Relaxed structures from a DFT study of perovskite SrTiO3 with 1 Ba for Sr in 4 formula units; (001) film at 0% biaxial strain

They can include metastable forms, forms that only their symmetry keeps from distorting, and reference structures, such as a clean host or a free molecule. Many lattices were held, and may come from another functional. Learned potentials proposed many of the starting structures, and made any amorphous part.

A crystal, started in the perovskite structure (BaSr3Ti4O12), relaxed in PBEsol while clamped as a (001) film:
{"group": "Pm", "cell": {"a": 5.541, "b": 5.541, "c": 7.832, "beta": 90.1}, "sites": [["Ba", "1a", 0.9968, 0, 0.5005], ["O", "1a", 0.5039, 0, 0.9964], ["O", "1a", 0.5057, 0, 0.4955], ["O", "1b", 0.0038, 0.5, 0.4955], ["O", "1b", 0.0104, 0.5, 0.9964], ["O", "2c", 0.2578, 0.2514, 0.2437], ["O", "2c", 0.2585, 0.252, 0.7485], ["O", "2c", 0.7544, 0.2519, 0.7517], ["O", "2c", 0.7548, 0.2515, 0.2404], ["Sr", "1a", 0.9925, 0, 0.002], ["Sr", "1b", 0.4916, 0.5, 0.503], ["Sr", "1b", 0.4922, 0.5, 0.002], ["Ti", "1a", 0.4899, 0, 0.2513], ["Ti", "1a", 0.4904, 0, 0.7559], ["Ti", "1b", 0.9892, 0.5, 0.2511], ["Ti", "1b", 0.9899, 0.5, 0.756]]}

A crystal, started in the perovskite structure (BaSr3Ti4O12), relaxed in r2SCAN+rVV10 while clamped as a (001) film:
{"group": "Pm", "cell": {"a": 5.55, "b": 5.55, "c": 7.844, "beta": 90.08}, "sites": [["Ba", "1a", 0.9974, 0, 0.5001], ["O", "1a", 0.5041, 0, 0.4957], ["O", "1a", 0.5045, 0, 0.9966], ["O", "1b", 0.004, 0.5, 0.4957], ["O", "1b", 0.0078, 0.5, 0.9966], ["O", "2c", 0.2574, 0.2512, 0.2431], ["O", "2c", 0.2578, 0.2517, 0.7501], ["O", "2c", 0.7535, 0.2525, 0.7518], ["O", "2c", 0.7539, 0.2522, 0.2414], ["Sr", "1a", 0.9942, 0, 0.0013], ["Sr", "1b", 0.4935, 0.5, 0.502], ["Sr", "1b", 0.494, 0.5, 0.0012], ["Ti", "1a", 0.4907, 0, 0.2505], ["Ti", "1a", 0.4912, 0, 0.7556], ["Ti", "1b", 0.9902, 0.5, 0.2504], ["Ti", "1b", 0.9908, 0.5, 0.7556]]}

A crystal, started in the perovskite structure (BaSr3Ti4O12), relaxed in LDA while clamped as a (001) film:
{"group": "Pm", "cell": {"a": 5.486, "b": 5.486, "c": 7.756, "beta": 90.02}, "sites": [["Ba", "1b", 0.0015, 0.5, 0.4978], ["O", "1a", 0.0033, 0, 0.5002], ["O", "1a", 0.9881, 0, 0.9997], ["O", "1b", 0.493, 0.5, 0.5001], ["O", "1b", 0.504, 0.5, 0.9997], ["O", "2c", 0.2475, 0.249, 0.7579], ["O", "2c", 0.2477, 0.2488, 0.2423], ["O", "2c", 0.7438, 0.2473, 0.2495], ["O", "2c", 0.7441, 0.2475, 0.7506], ["Sr", "1a", 0.5048, 0, 0.9971], ["Sr", "1a", 0.505, 0, 0.4965], ["Sr", "1b", 0.0041, 0.5, 0.997], ["Ti", "1a", 0.0057, 0, 0.2438], ["Ti", "1a", 0.006, 0, 0.7488], ["Ti", "1b", 0.5055, 0.5, 0.244], ["Ti", "1b", 0.5056, 0.5, 0.7485]]}
